Relaxed structures: P63/mmc Ti(10-10) on R-3m PdCoO2(01-12)

5 cells of Ti(10-10) on 4 of PdCoO2(01-12), with [1-21-3] along [2-1-10]; the film is strained by +3.4% and −1.6% in the plane and −0.9% along its normal. The learned potential PET-MAD placed the film on the substrate, for up to three pairs of terminations. DFT then relaxed up to 6 Å on each side of the interface, with the rest of the substrate held and the rest of the film rigid, and the same atoms of each slab alone.

The interface (Co20O40Pd20Ti50), relaxed in r2SCAN+rVV10:
130
Lattice="-5.634 0 0 -2.817 -12.266 0 0 0 35.84" pbc="T T F"
O -7.042 -9.898 6.806
O -4.225 -9.898 6.806
O -4.225 -3.765 6.806
O -1.408 -3.765 6.806
Co -5.633 -8.856 7.349
Co -2.816 -8.856 7.349
Co -5.633 -2.723 7.349
Co -2.816 -2.723 7.349
Pd -7.04 -11.782 7.377
Pd -4.223 -11.782 7.377
Pd -4.223 -5.649 7.377
Pd -1.406 -5.649 7.377
O -7.041 -7.631 7.793
O -4.224 -7.631 7.793
O -4.224 -1.498 7.793
O -1.407 -1.498 7.793
O -5.633 -9.221 9.152
O -2.816 -9.221 9.152
O -5.633 -3.088 9.152
O -2.816 -3.088 9.152
Pd -5.633 -11.15 9.684
Pd -2.816 -11.15 9.684
Co -7.043 -8.081 9.655
Co -4.226 -8.081 9.655
Pd -5.633 -5.018 9.684
Pd -2.816 -5.018 9.684
Co -4.226 -1.947 9.655
Co -1.409 -1.947 9.655
O -5.633 -6.943 10.192
O -2.816 -6.943 10.192
O -5.633 -0.81 10.192
O -2.816 -0.81 10.192
O -7.041 -8.566 11.488
O -4.224 -8.566 11.488
O -4.224 -2.433 11.488
O -1.407 -2.433 11.488
Pd -7.043 -10.493 12.017
Pd -4.226 -10.493 12.017
Co -5.634 -7.427 12.017
Co -2.817 -7.427 12.017
Pd -4.226 -4.36 12.017
Pd -1.409 -4.36 12.017
Co -5.634 -1.294 12.017
Co -2.817 -1.294 12.017
O -4.225 -6.293 12.549
O -7.043 -6.293 12.552
O -4.225 -0.148 12.573
O -1.413 -0.148 12.571
O -5.634 -7.911 13.853
O -2.819 -7.906 13.852
O -5.638 -1.747 13.857
O -2.825 -1.748 13.86
Pd -2.822 -3.698 14.228
Pd -5.649 -9.866 14.328
Pd -2.82 -9.854 14.3
Pd -5.625 -3.691 14.263
Co -7.042 -6.753 14.36
Co -4.226 -6.747 14.359
Co -4.238 -0.612 14.427
Co -1.416 -0.611 14.425
O -5.64 -5.595 14.782
O -2.81 -5.601 14.805
O -2.829 -11.73 14.933
O -5.645 -11.751 14.98
O -4.301 -1.143 16.339
O -1.38 -1.144 16.332
O -7.049 -7.042 16.415
O -4.227 -7.009 16.367
Pd -4.221 -9.2 16.518
Pd -1.478 -3.469 16.501
Pd -7.089 -9.155 16.563
Co -5.652 -5.702 16.608
Co -2.806 -5.746 16.64
Pd -4.117 -3.575 16.599
Co -2.838 -12.213 16.903
Co -2.838 -0.121 16.981
O -7.055 -11.116 17.626
O -4.265 -11.158 17.695
Ti -5.577 -2.103 17.808
Ti -4.25 -7.482 18.351
Ti -6.994 -7.522 18.54
O -5.588 -6.01 18.518
Ti -5.651 -9.908 18.617
O -2.866 -6.046 18.67
Ti -1.42 -4.755 18.652
Ti -2.731 -2.356 18.812
Ti -2.847 -9.916 18.903
Ti -4.283 -4.551 19.128
Ti -1.385 -0.147 19.243
Ti -4.297 -0.034 19.202
Ti -5.001 -1.842 20.671
Ti -4.386 -8.77 20.848
Ti -2.839 -6.372 20.815
Ti -1.303 -3.657 20.924
Ti -5.795 -11.104 21.032
Ti -7.201 -8.777 21.345
Ti -5.644 -6.274 21.359
Ti -3.097 -11.255 21.507
Ti -3.97 -4.013 21.707
Ti -2.245 -1.301 21.69
Ti -5.271 -10.01 23.296
Ti -3.58 -7.557 23.296
Ti -1.89 -5.103 23.296
Ti -5.834 -2.65 23.296
Ti -4.144 -0.197 23.296
Ti -2.453 -10.007 24.096
Ti -6.396 -7.553 24.096
Ti -4.706 -5.1 24.096
Ti -3.016 -2.647 24.096
Ti -1.326 -0.194 24.096
Ti -6.124 -11.237 25.809
Ti -4.434 -8.784 25.809
Ti -2.744 -6.33 25.809
Ti -1.054 -3.877 25.809
Ti -4.998 -1.424 25.809
Ti -3.303 -11.232 26.582
Ti -7.247 -8.779 26.582
Ti -5.557 -6.326 26.582
Ti -3.866 -3.872 26.582
Ti -2.176 -1.419 26.582
Ti -5.283 -10.025 28.189
Ti -3.593 -7.572 28.189
Ti -1.903 -5.119 28.189
Ti -5.846 -2.666 28.189
Ti -4.156 -0.212 28.189
Ti -2.466 -10.015 28.957
Ti -6.41 -7.562 28.957
Ti -4.72 -5.109 28.957
Ti -3.03 -2.655 28.957
Ti -1.339 -0.202 28.957

The strained slab of P63/mmc Ti(10-10) alone (Ti50), relaxed in r2SCAN+rVV10:
50
Lattice="-5.634 0 0 -2.817 -12.266 0 0 0 24" pbc="T T F"
Ti -5.364 -9.983 6.676
Ti -3.699 -7.541 6.676
Ti -1.982 -5.075 6.676
Ti -5.944 -2.631 6.677
Ti -4.248 -0.176 6.675
Ti -2.553 -9.988 7.448
Ti -3.12 -2.628 7.448
Ti -6.501 -7.535 7.451
Ti -4.807 -5.082 7.452
Ti -1.428 -0.175 7.453
Ti -6.217 -11.215 9.091
Ti -4.527 -8.763 9.092
Ti -2.836 -6.309 9.091
Ti -1.146 -3.856 9.092
Ti -5.09 -1.403 9.092
Ti -3.399 -11.215 9.881
Ti -7.343 -8.762 9.882
Ti -5.652 -6.309 9.88
Ti -3.962 -3.856 9.881
Ti -2.272 -1.402 9.881
Ti -5.371 -9.99 11.599
Ti -3.681 -7.537 11.599
Ti -1.991 -5.084 11.599
Ti -5.934 -2.631 11.599
Ti -4.244 -0.177 11.599
Ti -2.553 -9.987 12.4
Ti -6.497 -7.534 12.4
Ti -4.806 -5.081 12.4
Ti -3.116 -2.628 12.4
Ti -1.426 -0.174 12.4
Ti -6.225 -11.217 14.112
Ti -4.535 -8.764 14.112
Ti -2.844 -6.311 14.112
Ti -1.154 -3.858 14.112
Ti -5.098 -1.405 14.112
Ti -3.403 -11.213 14.885
Ti -7.347 -8.759 14.885
Ti -5.657 -6.306 14.885
Ti -3.967 -3.853 14.885
Ti -2.276 -1.4 14.885
Ti -5.383 -10.006 16.492
Ti -3.693 -7.553 16.492
Ti -2.003 -5.099 16.492
Ti -5.947 -2.646 16.492
Ti -4.257 -0.193 16.492
Ti -2.566 -9.996 17.26
Ti -6.51 -7.542 17.26
Ti -4.82 -5.089 17.26
Ti -3.13 -2.636 17.26
Ti -1.44 -0.183 17.26
